Relaxed structures: Pnma Ni2Si(100) on P21/c BaO2H2(001)

4 cells of Ni2Si(100) on 2 of BaO2H2(001), with [011] along [010]; the film is strained by +4.8% and −3.8% in the plane and −0.1% along its normal. The learned potential PET-MAD placed the film on the substrate, for up to three pairs of terminations. DFT then relaxed up to 6 Å on each side of the interface, with the rest of the substrate held and the rest of the film rigid, and the same atoms of each slab alone.

The interface (32 Ba, 64 H, 80 Ni, 64 O and 40 Si atoms), relaxed in r2SCAN+rVV10:
280
Lattice="0 7.7902 0 -13.3965 0 0 0 0 43.2" pbc="T T F"
Ba -13.1 3.865 6.543
Ba -6.402 3.865 6.543
H -9.771 4.012 6.713
H -3.072 4.012 6.713
O -10.565 3.449 6.81
O -3.867 3.449 6.81
H -10.984 5.718 6.806
H -4.286 5.718 6.806
O -8.314 5.296 7.001
O -1.615 5.296 7.001
O -7.405 1.445 7.102
O -0.707 1.445 7.102
Ba -9.963 0.975 7.174
Ba -3.265 0.975 7.174
O -11.582 6.317 7.273
O -4.884 6.317 7.273
H -13.259 1.226 7.53
H -6.561 1.226 7.53
H -8.896 5.841 7.551
H -2.198 5.841 7.551
H -10.381 6.612 8.451
H -3.683 6.612 8.451
H -8.11 2.004 8.874
H -1.412 2.004 8.874
O -11.903 1.167 9.023
O -5.205 1.167 9.023
O -9.555 6.791 8.97
Ba -6.839 6.752 9.041
O -2.856 6.791 8.97
Ba -0.141 6.752 9.041
H -12.308 2.044 9.122
H -5.61 2.044 9.122
H -7.277 3.701 9.184
H -0.579 3.701 9.184
O -13.042 3.96 9.209
O -6.344 3.96 9.209
O -8.757 2.253 9.557
O -2.059 2.253 9.557
Ba -10.438 4.277 9.71
Ba -3.74 4.277 9.71
Ba -10.16 0.403 11.091
Ba -3.462 0.403 11.091
O -11.893 6.209 11.248
O -5.195 6.209 11.248
O -7.55 0.046 11.604
O -0.852 0.046 11.604
H -8.307 6.041 11.598
H -1.609 6.041 11.598
H -13.338 7.479 11.627
H -6.64 7.479 11.627
Ba -7.064 2.765 11.74
Ba -0.365 2.765 11.74
O -8.687 5.148 11.726
O -1.988 5.148 11.726
O -11.094 2.829 11.947
O -4.396 2.829 11.947
H -12.49 5.743 11.861
H -5.791 5.743 11.861
H -10.279 2.742 12.501
H -3.581 2.742 12.501
H -7.395 5.048 12.925
H -0.696 5.048 12.925
O -13.278 4.962 13.48
O -6.58 4.962 13.48
H -11.883 2.047 13.566
H -5.184 2.047 13.566
O -8.987 2.642 13.701
O -2.289 2.642 13.701
Ba -10.61 5.025 13.687
Ba -3.912 5.025 13.687
H -11.034 0.311 13.8
H -4.336 0.311 13.8
H -9.366 1.75 13.829
H -2.668 1.75 13.829
O -10.123 7.744 13.823
O -3.425 7.744 13.823
O -12.489 1.574 14.168
O -5.791 1.574 14.168
Ba -7.519 7.395 14.389
Ba -0.821 7.395 14.389
Ba -7.209 3.5 15.66
Ba -0.511 3.5 15.66
O -8.937 5.469 15.882
O -2.239 5.469 15.882
O -11.303 3.849 16.227
O -4.605 3.849 16.227
H -10.392 4.206 16.25
H -3.694 4.206 16.25
H -12.06 5.645 16.221
H -5.362 5.645 16.221
O -12.439 6.537 16.348
O -5.741 6.537 16.348
Ba -10.816 1.13 16.363
Ba -4.118 1.13 16.363
H -9.544 5.943 16.483
H -2.846 5.943 16.483
O -8.148 1.067 16.57
O -1.45 1.067 16.57
H -7.334 1.153 17.124
H -0.635 1.153 17.124
H -11.147 6.637 17.548
H -4.449 6.637 17.548
O -10.332 6.724 18.102
O -3.634 6.724 18.102
H -8.937 1.848 18.189
H -2.239 1.848 18.189
O -12.74 1.253 18.324
O -6.041 1.253 18.324
Ba -7.665 6.66 18.309
Ba -0.966 6.66 18.309
H -8.089 3.584 18.422
H -1.39 3.584 18.422
O -7.178 3.941 18.445
O -0.48 3.941 18.445
H -13.119 2.146 18.451
H -6.421 2.146 18.451
O -9.565 2.293 18.791
O -2.835 2.358 18.767
Ba -11.286 4.244 19
Ba -4.576 4.3 18.993
Ba -11.004 0.413 20.328
Ba -4.287 0.422 20.254
O -5.946 6.235 20.423
O -8.314 0.031 20.661
O -1.643 0.166 20.702
H -9.18 5.976 20.709
H -7.41 7.451 20.698
H -2.436 6.075 20.763
O -12.756 6.212 20.754
H -0.717 7.661 20.754
H -0.056 5.553 20.862
O -9.599 5.141 20.969
H -6.545 5.733 21.018
Ba -7.8 2.733 21.058
O -12.199 2.851 21.134
O -2.711 5.197 21.067
O -5.061 2.865 21.152
Ba -1.379 2.856 21.151
H -11.425 2.558 21.678
H -4.624 2.593 21.973
H -8.202 5.031 22.011
O -9.998 2.195 22.43
O -7.314 5.018 22.429
Ba -4.824 5.013 22.944
O -4.02 7.774 22.873
Ba -11.319 4.726 22.968
H -12.773 1.831 23.211
Ba -1.496 6.922 23.18
Ba -8.263 7.331 23.236
H -5.837 1.403 23.315
H -3.431 1.934 23.38
H -10.096 1.952 23.362
O -13.298 1.076 23.497
O -6.766 1.602 23.503
O -3.269 2.89 23.468
H -11.586 0.07 23.579
O -0.52 4.503 23.568
O -10.831 7.243 23.57
H -4.274 0.056 23.809
H -1.18 3.833 23.81
Ni -0.151 1.109 25.513
Ni -6.912 1.29 25.481
Ni -3.516 3.097 25.486
Ni -10.338 7.048 25.543
Ni -0.219 4.986 25.586
Si -9.124 5.092 25.788
Si -5.846 7.079 25.787
Si -2.403 1.127 25.911
Si -12.439 3.041 25.928
Si -9.144 1.196 26.116
Ni -10.207 3.144 26.078
Si -5.752 3.153 26.102
Ni -6.889 5.103 26.137
Ni -3.607 6.996 26.101
Si -2.448 5.016 26.159
Si -12.534 6.965 26.154
Ni -4.716 1.222 26.846
Ni -1.288 3.025 26.842
Ni -8.096 7.099 26.816
Ni -11.407 5.097 26.859
Ni -11.375 1.088 27.005
Ni -1.274 6.933 26.955
Ni -7.915 2.994 27.083
Ni -4.553 4.877 27.076
Si -6.865 1.052 27.903
Si -3.503 3.002 27.907
Si -0.175 5.027 27.922
Si -10.232 6.936 27.912
Si -0.174 1.07 28.03
Ni -5.755 6.874 28.027
Ni -2.472 1.032 28.129
Ni -9.105 4.979 28.054
Ni -12.455 3.089 28.158
Si -10.191 2.995 28.422
Si -6.838 4.894 28.433
Si -3.495 6.811 28.432
Ni -9.084 1.028 28.526
Ni -5.715 2.936 28.542
Ni -12.437 6.922 28.524
Ni -2.347 4.857 28.553
Ni -7.907 6.765 29.337
Ni -4.604 0.874 29.357
Ni -1.208 2.789 29.352
Ni -11.252 4.87 29.361
Ni -1.399 7.157 29.542
Ni -11.508 1.315 29.555
Ni -8.14 3.267 29.591
Ni -4.782 5.196 29.586
Ni -6.96 1.196 30.264
Ni -3.603 3.12 30.268
Ni -0.261 5.076 30.264
Ni -10.299 7.057 30.264
Si -2.49 1.187 30.535
Si -12.545 3.149 30.542
Si -9.197 5.116 30.524
Si -5.856 7.042 30.52
Si -9.188 1.179 30.88
Si -5.838 3.126 30.88
Si -2.489 5.074 30.88
Si -12.537 7.021 30.88
Ni -0.247 1.176 31.033
Ni -10.294 3.123 31.033
Ni -6.945 5.071 31.033
Ni -3.596 7.018 31.033
Ni -4.75 1.29 31.777
Ni -1.401 3.237 31.777
Ni -11.448 5.185 31.777
Ni -8.099 7.133 31.777
Ni -11.23 0.849 32.021
Ni -7.88 2.797 32.021
Ni -4.531 4.744 32.021
Ni -1.182 6.692 32.021
Ni -2.347 0.971 32.76
Ni -12.395 2.919 32.76
Ni -9.046 4.866 32.76
Ni -5.697 6.814 32.76
Si -6.807 0.969 32.987
Si -3.458 2.916 32.987
Si -0.109 4.864 32.987
Si -10.156 6.812 32.987
Si -0.102 0.947 33.295
Si -10.149 2.895 33.295
Si -6.8 4.842 33.295
Si -3.451 6.79 33.295
Ni -9.036 0.952 33.584
Ni -5.687 2.899 33.584
Ni -2.338 4.847 33.584
Ni -12.385 6.794 33.584
Ni -4.504 0.836 34.178
Ni -1.155 2.783 34.178
Ni -11.202 4.731 34.178
Ni -7.853 6.678 34.178
Ni -11.419 1.212 34.392
Ni -8.07 3.16 34.392
Ni -4.721 5.108 34.392
Ni -1.372 7.055 34.392
Ni -6.879 1.069 35.294
Ni -3.53 3.017 35.294
Ni -0.18 4.964 35.294
Ni -10.228 6.912 35.294
Ni -0.164 1.036 35.644
Ni -10.211 2.984 35.644
Ni -6.862 4.931 35.644
Ni -3.513 6.879 35.644
Si -2.412 1.06 35.879
Si -12.46 3.007 35.879
Si -9.111 4.955 35.879
Si -5.761 6.902 35.879
Si -9.102 1.048 35.971
Si -5.753 2.996 35.971
Si -2.403 4.943 35.971
Si -12.451 6.891 35.971
Ni -4.664 1.097 36.529
Ni -1.315 3.045 36.529
Ni -11.363 4.992 36.529
Ni -8.014 6.94 36.529
Ni -11.301 0.99 36.701
Ni -7.952 2.938 36.701
Ni -4.603 4.885 36.701
Ni -1.254 6.833 36.701

The strained slab of Pnma Ni2Si(100) alone (80 Ni and 40 Si atoms), relaxed in r2SCAN+rVV10:
120
Lattice="0 7.7902 0 -13.3965 0 0 0 0 25.6" pbc="T T F"
Ni -6.897 1.095 7.31
Ni -3.548 3.042 7.311
Ni -0.198 4.988 7.311
Ni -10.247 6.938 7.31
Si -2.431 1.075 7.37
Si -12.477 3.023 7.37
Si -9.128 4.973 7.37
Si -5.78 6.919 7.37
Si -9.146 1.115 7.672
Ni -0.212 1.109 7.708
Ni -10.258 3.058 7.712
Si -5.796 3.062 7.672
Ni -6.91 5.005 7.713
Si -2.447 5.009 7.672
Si -12.495 6.956 7.672
Ni -3.561 6.951 7.713
Ni -4.697 1.152 8.417
Ni -1.347 3.098 8.418
Ni -11.394 5.047 8.417
Ni -8.046 6.995 8.417
Ni -11.296 0.971 8.628
Ni -7.946 2.917 8.63
Ni -4.597 4.864 8.63
Ni -1.248 6.812 8.629
Si -6.855 1.023 9.615
Ni -2.399 1.022 9.638
Ni -12.446 2.971 9.639
Si -3.506 2.971 9.615
Ni -9.096 4.918 9.638
Si -0.157 4.92 9.615
Si -10.204 6.867 9.614
Ni -5.747 6.865 9.638
Si -0.142 0.993 10.018
Si -10.189 2.94 10.021
Si -6.84 4.887 10.022
Si -3.491 6.835 10.021
Ni -9.074 0.988 10.127
Ni -5.725 2.935 10.127
Ni -2.375 4.883 10.127
Ni -12.423 6.831 10.127
Ni -4.566 0.891 10.94
Ni -1.217 2.838 10.94
Ni -11.264 4.787 10.94
Ni -7.915 6.734 10.94
Ni -11.476 1.288 11.174
Ni -8.127 3.235 11.174
Ni -4.777 5.183 11.174
Ni -1.427 7.131 11.174
Ni -6.95 1.176 11.918
Ni -3.601 3.123 11.918
Ni -0.252 5.071 11.918
Ni -10.299 7.019 11.917
Si -2.492 1.183 12.119
Si -12.54 3.131 12.119
Si -9.191 5.079 12.119
Si -5.842 7.026 12.119
Si -9.188 1.172 12.485
Si -5.839 3.12 12.485
Si -2.49 5.067 12.485
Si -12.537 7.015 12.485
Ni -0.248 1.169 12.638
Ni -10.295 3.117 12.638
Ni -6.946 5.065 12.638
Ni -3.597 7.012 12.638
Ni -4.75 1.284 13.382
Ni -1.401 3.231 13.382
Ni -11.449 5.179 13.382
Ni -8.1 7.126 13.382
Ni -11.23 0.843 13.626
Ni -7.881 2.79 13.626
Ni -4.532 4.738 13.626
Ni -1.183 6.685 13.626
Ni -2.348 0.965 14.364
Ni -12.396 2.913 14.364
Ni -9.046 4.86 14.364
Ni -5.697 6.808 14.364
Si -6.808 0.963 14.591
Si -3.458 2.91 14.591
Si -0.109 4.858 14.591
Si -10.157 6.805 14.591
Si -0.102 0.941 14.9
Si -10.15 2.888 14.9
Si -6.801 4.836 14.9
Si -3.451 6.783 14.9
Ni -9.037 0.946 15.189
Ni -5.688 2.893 15.189
Ni -2.338 4.841 15.189
Ni -12.386 6.788 15.189
Ni -4.504 0.829 15.783
Ni -1.155 2.777 15.783
Ni -11.203 4.724 15.783
Ni -7.853 6.672 15.783
Ni -11.42 1.206 15.997
Ni -8.071 3.154 15.997
Ni -4.722 5.101 15.997
Ni -1.373 7.049 15.997
Ni -6.879 1.063 16.899
Ni -3.53 3.01 16.899
Ni -0.181 4.958 16.899
Ni -10.229 6.905 16.899
Ni -0.164 1.03 17.249
Ni -10.212 2.977 17.249
Ni -6.862 4.925 17.249
Ni -3.513 6.872 17.249
Si -2.413 1.053 17.484
Si -12.46 3.001 17.484
Si -9.111 4.949 17.484
Si -5.762 6.896 17.484
Si -9.102 1.042 17.576
Si -5.753 2.989 17.576
Si -2.404 4.937 17.576
Si -12.452 6.885 17.576
Ni -4.665 1.091 18.133
Ni -1.316 3.038 18.133
Ni -11.363 4.986 18.133
Ni -8.014 6.934 18.133
Ni -11.302 0.984 18.305
Ni -7.953 2.932 18.305
Ni -4.604 4.879 18.305
Ni -1.254 6.827 18.305
